Relaxed structures from a DFT study of one Al atom on free-standing monolayer 1H-TaS2 with one Ta vacancy

They can include metastable forms and reference structures, such as a clean host or a free molecule. Learned potentials proposed many of the starting structures, and made any amorphous part.

A slab (AlS32Ta15), relaxed in rev-vdW-DF2:
48
Lattice="13.3021 0 0 -6.6511 11.52 0 0 0 17" pbc="T T F"
S 4.909 10.525 6.639
S 4.981 4.804 6.744
S 8.373 4.803 6.735
S -3.226 7.615 6.734
S 3.305 7.616 6.718
S 6.683 7.67 6.67
S -4.87 10.526 6.694
S -1.616 10.605 6.711
S 1.665 10.599 6.714
S 6.685 1.948 6.777
S 1.656 4.727 6.841
S 0.03 7.637 6.791
S 3.266 1.954 6.874
S 10.097 1.96 6.862
S -1.579 4.742 6.862
S 0.027 1.62 7.308
Ta -4.907 8.706 8.164
Ta 4.968 8.723 8.154
Ta 8.324 2.927 8.347
Ta -3.298 5.726 8.34
Ta 6.683 5.723 8.261
Ta 3.334 5.752 8.338
Ta -1.621 8.713 8.289
Ta 1.709 8.699 8.285
Ta -3.257 11.493 8.3
Ta 0.025 11.505 8.315
Ta 3.349 11.477 8.271
Ta 5.046 2.917 8.35
Ta 0.067 5.753 8.412
Ta -1.657 2.959 8.566
Ta 1.71 2.965 8.563
Al 0.047 0.288 9.264
S 6.68 7.766 9.712
S -3.305 7.725 9.816
S 3.391 7.731 9.819
S 6.689 1.926 9.895
S 9.978 1.887 9.944
S 5.035 4.857 9.89
S 8.317 4.854 9.899
S 0.036 7.745 9.86
S -4.859 10.524 9.944
S 4.936 10.53 9.93
S -1.614 10.589 9.894
S 1.689 10.59 9.872
S 3.387 1.898 9.953
S -1.652 4.938 10.009
S 1.737 4.923 10.03
S 0.029 2.254 10.361

A slab (AlS32Ta15), relaxed in rev-vdW-DF2:
48
Lattice="13.3021 0 0 -6.6511 11.52 0 0 0 17" pbc="T T F"
S -3.217 7.591 6.787
S -1.532 10.511 6.788
S 6.7 1.916 6.913
S 3.274 1.997 6.871
S 8.343 4.759 6.913
S 0.036 7.659 6.886
S 6.559 7.686 6.87
S 10.016 1.897 7.006
S -1.63 4.78 6.955
S 1.633 4.796 6.971
S 4.968 4.812 6.956
S 3.314 7.707 6.97
S -4.91 10.515 7.011
S 1.696 10.541 6.954
S -0.024 1.901 7.108
S 4.993 10.591 7.107
Ta 3.618 0.068 8.292
Ta 8.402 8.352 8.292
Ta -1.628 8.619 8.442
Ta 5.055 2.832 8.464
Ta 8.307 2.884 8.519
Ta 6.726 5.727 8.464
Ta -3.305 5.762 8.486
Ta -0.009 5.849 8.53
Ta 3.299 5.776 8.514
Ta 1.582 8.603 8.53
Ta 0.009 11.501 8.486
Ta 9.831 0.019 8.6
Ta 1.668 2.93 8.561
Ta 11.551 2.996 8.602
Ta 4.948 8.611 8.56
Al 12.764 0.311 8.789
S -5.179 10.67 9.109
S 3.325 1.869 10.006
S 4.993 4.798 10.012
S -3.333 7.728 10.017
S 6.696 7.706 10.005
S -1.708 10.543 10.017
S 6.651 1.912 10.065
S 1.643 4.822 10.104
S 8.321 4.804 10.065
S -1.68 4.883 10.124
S -0.044 7.705 10.118
S 3.296 7.687 10.104
S 1.582 10.534 10.124
S 9.952 1.934 10.15
S -0.034 2.065 10.213
S 4.845 10.517 10.212

A slab (AlS32Ta15), relaxed in rev-vdW-DF2:
48
Lattice="13.3021 0 0 -6.6511 11.52 0 0 0 17" pbc="T T F"
S 6.648 1.894 6.928
S -1.669 4.804 6.908
S 1.65 4.824 6.938
S 4.977 4.807 6.921
S 8.337 4.817 6.926
S -3.318 7.681 6.917
S 0.012 7.676 6.937
S 3.301 7.676 6.934
S -1.658 10.547 6.926
S -4.983 10.556 6.943
S 1.654 10.56 6.911
S 4.974 10.554 6.948
S -0.003 1.934 6.951
S 3.307 1.909 6.962
S 9.987 1.916 6.963
S 6.652 7.7 6.958
Al 13.299 0.002 8.498
Ta -1.664 2.928 8.501
Ta 1.659 2.918 8.502
Ta 5.046 2.913 8.499
Ta 8.249 2.924 8.499
Ta 6.657 5.694 8.498
Ta -3.283 5.784 8.499
Ta -0.051 5.768 8.5
Ta 3.336 5.753 8.499
Ta -4.946 8.628 8.497
Ta -1.659 8.621 8.498
Ta 4.957 8.621 8.496
Ta 1.638 8.668 8.498
Ta -3.297 11.487 8.499
Ta 0.001 11.486 8.499
Ta 3.284 11.5 8.498
S 3.309 1.909 10.037
S 9.986 1.914 10.037
S 6.652 7.701 10.036
S 4.975 10.555 10.046
S -0.003 1.935 10.051
S 6.648 1.893 10.07
S -1.669 4.805 10.092
S 1.65 4.825 10.062
S 4.978 4.808 10.077
S 8.337 4.817 10.072
S -3.319 7.682 10.079
S 0.012 7.677 10.06
S 3.302 7.678 10.062
S -1.658 10.547 10.072
S -4.983 10.557 10.051
S 1.655 10.56 10.085

A slab (AlS32Ta15), relaxed in rev-vdW-DF2:
48
Lattice="13.3021 0 0 -6.6511 11.52 0 0 0 17" pbc="T T F"
S 0.009 2.035 6.648
S 6.611 1.9 6.725
S 9.945 1.938 6.655
S 1.692 4.812 6.699
S 8.316 4.846 6.731
S -1.704 4.893 6.707
S 3.335 7.65 6.697
S 1.56 10.546 6.712
S 4.898 10.501 6.665
S 4.992 4.798 6.752
S -0.051 7.712 6.78
S -3.381 7.764 6.838
S -1.757 10.562 6.846
S 3.296 1.83 6.851
S 6.714 7.751 6.854
S -5.275 10.729 7.299
Ta -1.579 2.891 8.135
Ta 3.353 11.447 8.14
Ta 8.256 2.911 8.243
Ta 6.624 0.012 8.325
Ta 1.642 2.932 8.275
Ta 5.013 2.906 8.332
Ta 0.037 5.734 8.274
Ta 6.637 5.726 8.333
Ta -3.336 5.79 8.323
Ta 3.301 5.777 8.303
Ta 1.707 8.611 8.275
Ta 4.934 8.624 8.282
Ta -1.687 8.643 8.404
Ta -4.939 8.6 8.548
Ta -3.266 11.503 8.548
Al -6.422 11.383 9.261
S 10.033 1.89 9.687
S -1.647 4.761 9.804
S 0.043 7.656 9.85
S 1.7 10.561 9.803
S 6.685 1.925 9.877
S 0.004 2.026 9.917
S 3.302 1.967 9.935
S 1.676 4.807 9.871
S 4.976 4.806 9.891
S 8.333 4.77 9.87
S 3.326 7.661 9.878
S 6.601 7.675 9.937
S 4.896 10.501 9.922
S -3.255 7.595 10.008
S -1.551 10.534 10.001
S -4.717 10.405 10.352

A slab (AlS32Ta15), relaxed in rev-vdW-DF2:
48
Lattice="13.3021 0 0 -6.6511 11.52 0 0 0 17" pbc="T T F"
S -4.862 10.469 6.69
S 4.858 10.47 6.691
S -3.276 7.614 6.828
S 3.27 7.613 6.828
S 6.647 7.652 6.816
S 6.645 1.937 6.878
S 4.948 4.782 6.918
S 8.351 4.781 6.921
S 0.004 7.637 6.929
S -1.622 10.522 6.872
S 1.618 10.524 6.869
S 3.254 1.952 6.982
S 10.044 1.955 6.99
S -1.641 4.73 7.017
S 1.631 4.733 7.014
S -0.004 1.884 7.092
Al 6.652 11.266 7.98
Ta -4.939 8.596 8.326
Ta 4.934 8.598 8.328
Ta 6.656 0.043 8.449
Ta 6.647 5.727 8.436
Ta -1.685 8.596 8.448
Ta 1.688 8.604 8.448
Ta -3.274 11.511 8.395
Ta 3.275 11.512 8.395
Ta 5.041 2.874 8.496
Ta 8.247 2.877 8.497
Ta -3.308 5.799 8.491
Ta 3.309 5.793 8.489
Ta -0.012 5.771 8.555
Ta -1.617 2.891 8.705
Ta 1.624 2.898 8.688
S -5.078 10.656 9.776
S 5.076 10.655 9.778
S 6.649 7.759 9.899
S 4.987 4.817 10.033
S 8.31 4.818 10.033
S -3.376 7.74 10.02
S 0.004 7.742 10.042
S 3.372 7.734 10.021
S -1.659 10.548 9.988
S 1.658 10.549 9.992
S 3.351 1.87 10.068
S 6.643 1.905 10.079
S 9.939 1.873 10.07
S -1.707 4.888 10.135
S 1.695 4.885 10.129
S 0 2.135 10.31

A slab (AlS32Ta15), relaxed in rev-vdW-DF2:
48
Lattice="13.3021 0 0 -6.6511 11.52 0 0 0 17" pbc="T T F"
S -0.019 2.051 6.642
S 3.339 1.944 6.667
S 6.668 1.912 6.732
S -1.707 4.824 6.71
S 1.696 4.899 6.716
S 4.971 4.852 6.737
S -3.351 7.662 6.708
S -4.907 10.519 6.679
S -1.568 10.554 6.728
S 8.297 4.805 6.773
S 0.042 7.721 6.79
S 3.372 7.769 6.839
S 9.993 1.843 6.859
S 6.581 7.762 6.867
S 1.746 10.565 6.856
S 5.253 10.733 7.305
Ta 1.573 2.905 8.152
Ta -3.355 11.46 8.159
Ta 6.684 0.034 8.335
Ta -1.627 2.929 8.271
Ta 5.027 2.92 8.256
Ta 8.269 2.896 8.342
Ta -0.043 5.737 8.282
Ta 6.636 5.739 8.344
Ta -3.309 5.792 8.311
Ta 3.331 5.801 8.334
Ta -4.941 8.646 8.293
Ta -1.717 8.619 8.286
Ta 1.69 8.64 8.409
Ta 9.901 0 8.563
Ta 4.929 8.605 8.558
Al 6.413 11.387 9.262
S 3.256 1.899 9.705
S 1.641 4.768 9.815
S -1.703 10.569 9.813
S 6.595 1.935 9.893
S -0.011 2.03 9.929
S 9.995 1.982 9.941
S -1.688 4.809 9.872
S 4.953 4.778 9.887
S 8.315 4.813 9.89
S -3.34 7.671 9.888
S -0.049 7.664 9.855
S 6.691 7.686 9.947
S -4.904 10.514 9.939
S 3.244 7.603 10.023
S 1.539 10.532 10.008
S 4.704 10.415 10.358
